Relaxed crystal structures

Co4Be3B (P4/mmm), relaxed in r2SCAN:
{"group": "P4/mmm", "cell": {"a": 2.522, "c": 10.322}, "sites": [["Co", "2g", 0, 0, 0.1286], ["Co", "2g", 0, 0, 0.3864], ["Be", "1c", 0.5, 0.5, 0], ["Be", "2h", 0.5, 0.5, 0.2558], ["B", "1d", 0.5, 0.5, 0.5]]}

Co4Be3B (P4/mmm), relaxed in PBEsol:
{"group": "P4/mmm", "cell": {"a": 2.523, "c": 10.232}, "sites": [["Co", "2g", 0, 0, 0.1275], ["Co", "2g", 0, 0, 0.3856], ["Be", "1c", 0.5, 0.5, 0], ["Be", "2h", 0.5, 0.5, 0.2538], ["B", "1d", 0.5, 0.5, 0.5]]}

Tb4CoAg (F-43m), relaxed in r2SCAN:
{"group": "F-43m", "cell": {"a": 13.262}, "sites": [["Tb", "16e", 0.0981, 0.0981, 0.0981], ["Tb", "24f", 0.3117, 0, 0], ["Tb", "24g", 0.5618, 0.25, 0.25], ["Co", "16e", 0.891, 0.891, 0.891], ["Ag", "16e", 0.3305, 0.3305, 0.3305]]}

Ti4CoAg (P4/mmm), relaxed in r2SCAN:
{"group": "P4/mmm", "cell": {"a": 2.966, "c": 10.747}, "sites": [["Ti", "2g", 0, 0, 0.3123], ["Ti", "2h", 0.5, 0.5, 0.1402], ["Co", "1a", 0, 0, 0], ["Ag", "1d", 0.5, 0.5, 0.5]]}
